Relaxed surfaces of NiRh2S4 (Fd-3m)

Miller indices refer to the conventional cell with roughly a = 9.7 Å. A slab's termination, or an adsorbate's site, needn't be the most stable one. Unless it was free, the lattice is the bulk crystal's, which may come from another functional.

A (100) slab (8 Ni, 16 Rh and 32 S atoms), relaxed in RPBE with the first 28 atoms held:
56
Lattice="6.9339 0 0 0 13.8674 0 0 0 22.9786" pbc="T T F"
S 3.467 0.1 6.02
S 0 0.175 5.984
S 0 3.293 5.982
S 3.467 3.369 6.02
S 3.467 7.033 6.02
S 0 7.109 5.984
S 0 10.227 5.982
S 3.467 10.303 6.02
Rh 1.794 1.734 6.129
Rh 5.14 1.734 6.129
Rh 1.794 8.668 6.129
Rh 5.14 8.668 6.129
Ni 3.467 5.201 7.218
Ni 3.467 12.135 7.218
Rh 0 0 8.43
S 1.651 1.734 8.371
S 5.283 1.734 8.371
Rh 0 3.467 8.43
Rh 0 6.934 8.43
S 1.651 8.667 8.371
S 5.283 8.667 8.371
Rh 0 10.401 8.43
S 1.651 5.201 8.489
S 5.283 5.201 8.489
S 1.651 12.134 8.489
S 5.283 12.134 8.489
Ni 3.467 1.733 9.656
Ni 3.467 8.667 9.656
S 3.467 3.511 10.837
S 3.467 6.892 10.845
S 3.467 10.445 10.837
S 3.467 13.826 10.845
S 0 3.593 10.913
Rh 1.861 5.2 10.855
Rh 5.073 5.2 10.855
S 0 6.815 10.913
S 0 10.526 10.913
Rh 1.861 12.134 10.855
Rh 5.073 12.134 10.855
S 0 13.749 10.913
Ni 0 1.735 12.123
Ni 0 8.669 12.123
Ni 0 5.22 12.633
Ni 0 12.154 12.633
Rh 3.467 0.03 13.093
Rh 3.467 3.451 13.083
Rh 3.467 6.963 13.093
Rh 3.467 10.384 13.083
S 1.893 1.74 13.184
S 5.041 1.74 13.184
S 1.893 8.674 13.184
S 5.041 8.674 13.184
S 1.913 5.207 13.647
S 5.021 5.207 13.647
S 1.913 12.14 13.647
S 5.021 12.14 13.647

A (100) slab with H added as an adsorbate (1 H, 8 Ni, 16 Rh and 32 S atoms), relaxed in RPBE with the first 28 atoms held:
57
Lattice="6.9339 0 0 0 13.8674 0 0 0 22.9786" pbc="T T F"
S 1.922 5.212 6.826
S 5.012 5.212 6.826
S 1.922 12.146 6.826
S 5.012 12.146 6.826
Rh 3.467 0.064 7.294
S 1.865 1.741 7.251
S 5.069 1.741 7.251
Rh 3.467 3.419 7.299
Rh 3.467 6.998 7.294
S 1.865 8.675 7.251
S 5.069 8.675 7.251
Rh 3.467 10.353 7.299
Ni 0 5.24 7.748
Ni 0 12.173 7.748
Ni 0 1.734 8.371
Ni 0 8.667 8.371
S 3.467 3.55 9.539
S 3.467 6.851 9.539
S 3.467 10.483 9.539
S 3.467 13.785 9.539
Rh 1.733 5.2 9.597
Rh 5.2 5.2 9.597
Rh 1.733 12.134 9.597
Rh 5.2 12.134 9.597
S 0 3.55 9.656
S 0 6.851 9.656
S 0 10.483 9.656
S 0 13.785 9.656
Ni 3.467 1.73 10.768
Ni 3.467 8.662 10.805
S 1.688 1.734 12.015
S 5.246 1.734 12.015
S 1.594 5.189 11.972
S 5.34 5.189 11.972
S 1.671 8.672 12.03
S 5.263 8.672 12.03
Rh 0 10.341 12.049
S 1.598 12.141 11.982
S 5.336 12.141 11.982
Rh 0 0.078 12.087
Rh 0 3.386 12.078
Rh 0 7.004 12.115
Ni 3.467 5.127 13.135
Ni 3.467 12.131 13.202
Rh 1.782 1.728 14.265
Rh 5.152 1.728 14.265
Rh 1.744 8.702 14.297
Rh 5.19 8.702 14.297
S 3.467 0.114 14.367
S 3.467 3.343 14.4
S 3.467 7.027 14.376
S 3.467 10.265 14.361
S 0 0.176 14.535
S 0 3.287 14.532
S 0 10.255 14.498
S 0 7.109 14.591
H 3.467 6.569 15.656

A (100) slab with H added as an adsorbate (1 H, 8 Ni, 16 Rh and 32 S atoms), relaxed in RPBE with the first 28 atoms held:
57
Lattice="6.9339 0 0 0 13.8674 0 0 0 22.9786" pbc="T T F"
S 1.922 5.212 6.826
S 5.012 5.212 6.826
S 1.922 12.146 6.826
S 5.012 12.146 6.826
Rh 3.467 0.064 7.294
S 1.865 1.741 7.251
S 5.069 1.741 7.251
Rh 3.467 3.419 7.299
Rh 3.467 6.998 7.294
S 1.865 8.675 7.251
S 5.069 8.675 7.251
Rh 3.467 10.353 7.299
Ni 0 5.24 7.748
Ni 0 12.173 7.748
Ni 0 1.734 8.371
Ni 0 8.667 8.371
S 3.467 3.55 9.539
S 3.467 6.851 9.539
S 3.467 10.483 9.539
S 3.467 13.785 9.539
Rh 1.733 5.2 9.597
Rh 5.2 5.2 9.597
Rh 1.733 12.134 9.597
Rh 5.2 12.134 9.597
S 0 3.55 9.656
S 0 6.851 9.656
S 0 10.483 9.656
S 0 13.785 9.656
Ni 3.467 1.731 10.771
Ni 3.467 8.665 10.763
Rh 0 0.107 12.007
S 1.677 1.723 12.015
S 5.257 1.723 12.015
S 1.589 5.194 11.984
S 5.345 5.194 11.984
S 1.692 8.665 12.009
S 5.242 8.665 12.009
S 1.586 12.138 12.001
S 5.348 12.138 12.001
Rh 0 3.399 12.07
Rh 0 7.013 12.092
Rh 0 10.303 12.073
Ni 3.467 5.155 13.186
Ni 3.467 12.101 13.193
Rh 1.739 1.696 14.273
Rh 5.195 1.696 14.273
S 3.467 3.24 14.259
S 3.467 7.011 14.335
Rh 1.782 8.628 14.256
Rh 5.152 8.628 14.256
S 3.467 0.093 14.359
S 3.467 10.247 14.367
S 0 3.32 14.49
S 0 7.081 14.542
S 0 10.198 14.527
H 0 13.009 15.13
S 0 0.463 15.467

A (100) slab with H added as an adsorbate (1 H, 8 Ni, 16 Rh and 32 S atoms), relaxed in RPBE with the first 28 atoms held:
57
Lattice="6.9339 0 0 0 13.8674 0 0 0 22.9786" pbc="T T F"
S 3.467 0.1 6.02
S 0 0.175 5.984
S 0 3.293 5.982
S 3.467 3.369 6.02
S 3.467 7.033 6.02
S 0 7.109 5.984
S 0 10.227 5.982
S 3.467 10.303 6.02
Rh 1.794 1.734 6.129
Rh 5.14 1.734 6.129
Rh 1.794 8.668 6.129
Rh 5.14 8.668 6.129
Ni 3.467 5.201 7.218
Ni 3.467 12.135 7.218
Rh 0 0 8.43
S 1.651 1.734 8.371
S 5.283 1.734 8.371
Rh 0 3.467 8.43
Rh 0 6.934 8.43
S 1.651 8.667 8.371
S 5.283 8.667 8.371
Rh 0 10.401 8.43
S 1.651 5.201 8.489
S 5.283 5.201 8.489
S 1.651 12.134 8.489
S 5.283 12.134 8.489
Ni 3.467 1.733 9.656
Ni 3.467 8.667 9.656
Rh 1.85 5.212 10.844
S 3.465 6.888 10.835
S 3.466 10.452 10.819
Rh 1.851 12.12 10.844
S 3.454 3.515 10.858
S 0.011 3.578 10.887
Rh 5.068 5.196 10.856
S 6.924 6.811 10.916
S 6.925 10.538 10.911
Rh 5.068 12.137 10.857
S 0.011 13.772 10.887
S 3.455 13.827 10.877
Ni 0.077 1.738 12.091
Ni 6.929 8.674 12.115
Ni 6.914 5.185 12.631
Ni 6.919 12.224 12.629
Rh 3.439 3.489 13.13
Rh 3.463 6.963 13.079
Rh 3.465 10.399 13.059
Rh 3.441 0.018 13.155
S 5.082 1.754 13.237
S 1.898 8.682 13.157
S 5.037 8.682 13.178
S 1.899 1.753 13.3
S 1.9 5.215 13.635
S 1.905 12.152 13.628
S 5.025 5.224 13.702
S 5.024 12.141 13.687
H 5.446 1.765 14.547

A (100) slab with CO added as an adsorbate (1 C, 8 Ni, 1 O, 16 Rh and 32 S atoms), relaxed in RPBE with the first 28 atoms held:
58
Lattice="6.9339 0 0 0 13.8674 0 0 0 22.9786" pbc="T T F"
S 1.922 5.212 6.826
S 5.012 5.212 6.826
S 1.922 12.146 6.826
S 5.012 12.146 6.826
Rh 3.467 0.064 7.294
S 1.865 1.741 7.251
S 5.069 1.741 7.251
Rh 3.467 3.419 7.299
Rh 3.467 6.998 7.294
S 1.865 8.675 7.251
S 5.069 8.675 7.251
Rh 3.467 10.353 7.299
Ni 0 5.24 7.748
Ni 0 12.173 7.748
Ni 0 1.734 8.371
Ni 0 8.667 8.371
S 3.467 3.55 9.539
S 3.467 6.851 9.539
S 3.467 10.483 9.539
S 3.467 13.785 9.539
Rh 1.733 5.2 9.597
Rh 5.2 5.2 9.597
Rh 1.733 12.134 9.597
Rh 5.2 12.134 9.597
S 0 3.55 9.656
S 0 6.851 9.656
S 0 10.483 9.656
S 0 13.785 9.656
Ni 3.445 1.734 10.763
Ni 3.51 8.667 10.77
S 1.688 8.666 11.866
S 1.68 1.733 12.048
S 5.241 1.733 11.956
S 1.595 5.183 11.979
S 5.336 5.211 11.99
S 1.595 12.148 11.979
S 5.336 12.121 11.99
Rh 6.931 0.079 12.087
Rh 6.931 3.385 12.086
Rh 0.014 6.995 12.1
Rh 0.014 10.337 12.099
S 5.242 8.666 12.17
Ni 3.465 5.205 13.21
Ni 3.465 12.128 13.211
Rh 1.642 8.667 14.086
Rh 5.205 1.734 14.192
Rh 1.825 1.734 14.302
S 3.531 0.125 14.355
S 3.531 3.343 14.356
S 3.271 7.041 14.416
S 3.272 10.292 14.416
S 0.045 0.178 14.537
S 0.046 3.29 14.538
S 6.852 7.086 14.5
S 6.851 10.248 14.5
Rh 5.05 8.666 14.603
C 4.977 8.665 16.487
O 4.934 8.664 17.638

A (100) slab with CO added as an adsorbate (1 C, 8 Ni, 1 O, 16 Rh and 32 S atoms), relaxed in RPBE with the first 28 atoms held:
58
Lattice="6.9339 0 0 0 13.8674 0 0 0 22.9786" pbc="T T F"
S 3.467 0.1 6.02
S 0 0.175 5.984
S 0 3.293 5.982
S 3.467 3.369 6.02
S 3.467 7.033 6.02
S 0 7.109 5.984
S 0 10.227 5.982
S 3.467 10.303 6.02
Rh 1.794 1.734 6.129
Rh 5.14 1.734 6.129
Rh 1.794 8.668 6.129
Rh 5.14 8.668 6.129
Ni 3.467 5.201 7.218
Ni 3.467 12.135 7.218
Rh 0 0 8.43
S 1.651 1.734 8.371
S 5.283 1.734 8.371
Rh 0 3.467 8.43
Rh 0 6.934 8.43
S 1.651 8.667 8.371
S 5.283 8.667 8.371
Rh 0 10.401 8.43
S 1.651 5.201 8.489
S 5.283 5.201 8.489
S 1.651 12.134 8.489
S 5.283 12.134 8.489
Ni 3.467 1.733 9.656
Ni 3.467 8.667 9.656
S 3.467 10.487 10.738
S 3.467 3.533 10.764
S 0 10.574 10.837
S 0 3.64 10.877
Rh 1.852 5.204 10.86
Rh 5.081 5.203 10.859
S -0.001 6.885 10.901
S 3.467 6.915 10.903
Rh 1.829 12.115 10.893
Rh 5.105 12.115 10.893
S 0 13.862 10.857
S 3.467 13.864 11.052
Ni 0 8.736 12.109
Ni 0 1.774 12.16
Ni 6.933 5.492 12.645
Ni 0.001 12.733 12.683
Rh 3.468 3.628 12.989
Rh 3.467 10.506 12.962
Rh 3.468 7.105 13.17
S 1.892 8.818 13.185
S 5.043 8.818 13.186
S 1.859 1.986 13.307
S 5.077 1.985 13.307
Rh 3.467 0.236 13.512
S 1.905 12.261 13.539
S 5.03 12.261 13.538
S 1.912 5.362 13.631
S 5.022 5.362 13.637
C 3.467 0.382 15.397
O 3.468 0.468 16.545

A (100) slab (8 Ni, 16 Rh and 32 S atoms), relaxed in RPBE with the first 28 atoms held:
56
Lattice="6.9339 0 0 0 13.8674 0 0 0 22.9786" pbc="T T F"
S 1.922 5.212 6.826
S 5.012 5.212 6.826
S 1.922 12.146 6.826
S 5.012 12.146 6.826
Rh 3.467 0.064 7.294
S 1.865 1.741 7.251
S 5.069 1.741 7.251
Rh 3.467 3.419 7.299
Rh 3.467 6.998 7.294
S 1.865 8.675 7.251
S 5.069 8.675 7.251
Rh 3.467 10.353 7.299
Ni 0 5.24 7.748
Ni 0 12.173 7.748
Ni 0 1.734 8.371
Ni 0 8.667 8.371
S 3.467 3.55 9.539
S 3.467 6.851 9.539
S 3.467 10.483 9.539
S 3.467 13.785 9.539
Rh 1.733 5.2 9.597
Rh 5.2 5.2 9.597
Rh 1.733 12.134 9.597
Rh 5.2 12.134 9.597
S 0 3.55 9.656
S 0 6.851 9.656
S 0 10.483 9.656
S 0 13.785 9.656
Ni 3.464 1.734 10.761
Ni 3.471 8.667 10.762
S 1.686 1.732 12.002
S 5.244 1.732 11.995
S 1.592 5.197 11.986
S 5.341 5.2 11.987
S 1.69 8.666 11.994
S 5.247 8.666 12.006
S 1.593 12.134 11.986
S 5.341 12.131 11.987
Rh 6.932 0.082 12.084
Rh 6.932 3.382 12.085
Rh 0.002 7.016 12.086
Rh 0.002 10.316 12.086
Ni 3.466 5.201 13.192
Ni 3.466 12.136 13.193
Rh 1.775 1.735 14.247
Rh 5.158 1.738 14.238
Rh 1.771 8.669 14.236
Rh 5.155 8.669 14.252
S 3.469 0.128 14.35
S 3.468 3.344 14.351
S 3.46 7.061 14.351
S 3.461 10.277 14.353
S 0 0.178 14.537
S 0.002 3.296 14.542
S 6.93 7.111 14.539
S 6.929 10.228 14.542
